Crystal record: Sc2GaPAs2 (P-6m2)

The formula and the starting structure were drawn at random, so another structure may well be more stable.

How was it computed?
VASP relaxed the cell in PBEsol, with PBE PAW potentials (P, Sc_sv, Ga_d, As), a 450 eV cutoff, Gaussian smearing of 0.1 eV. A copy was also relaxed with the machine-learned potential SevenNet-l3i5.

Computing times, on virtual CPUs of a shared server
Method | k-points | One run
PBEsol (VASP) | 11×11×4 | not given
r2SCAN (GPAW) | 11×11×4 | 6 min on 2 CPUs
SevenNet-l3i5 | n/a | under 1 s on 1 CPU
One run is the wall time to compute the 6-atom cell from scratch, at fixed geometry with those k-points, plus any analysis of its bands, orbitals and charges, which differs between methods.

A machine-learned potential finds that this structure, once disturbed, distorts and gains at least 280 meV per atom. The density of states is a broadened average over interpolated bands, and can be 20% or more from the value at the Fermi level itself. The formation energy's elemental references include orthorhombic P.

Where are the atoms?
The crystal is hexagonal (P-6m2). Its primitive cell in extended XYZ format, in Å:
6
Lattice="4.2914 0 0 -2.1457 3.7165 0 0 0 9.2602" pbc="T T T"
P 0 0 4.63
Sc 0 0 7.136
Sc 0 0 2.125
Ga 2.146 1.239 4.63
As 2.146 1.239 7.935
As 2.146 1.239 1.325

What does the calculation predict?
Formation energy (eV/atom): PBEsol gives −0.499, SevenNet-l3i5 gives −0.594
Volume per atom (Å³): PBEsol gives 24.61, SevenNet-l3i5 gives 24.78
Density of states at E_F (states/eV per atom): PBEsol gives 0.34

It has no band gap in PBEsol.

What is known of its stability?
At 0 K, SevenNet-l3i5 finds it unstable, with imaginary vibration at the zone centre (down to 44i cm⁻¹).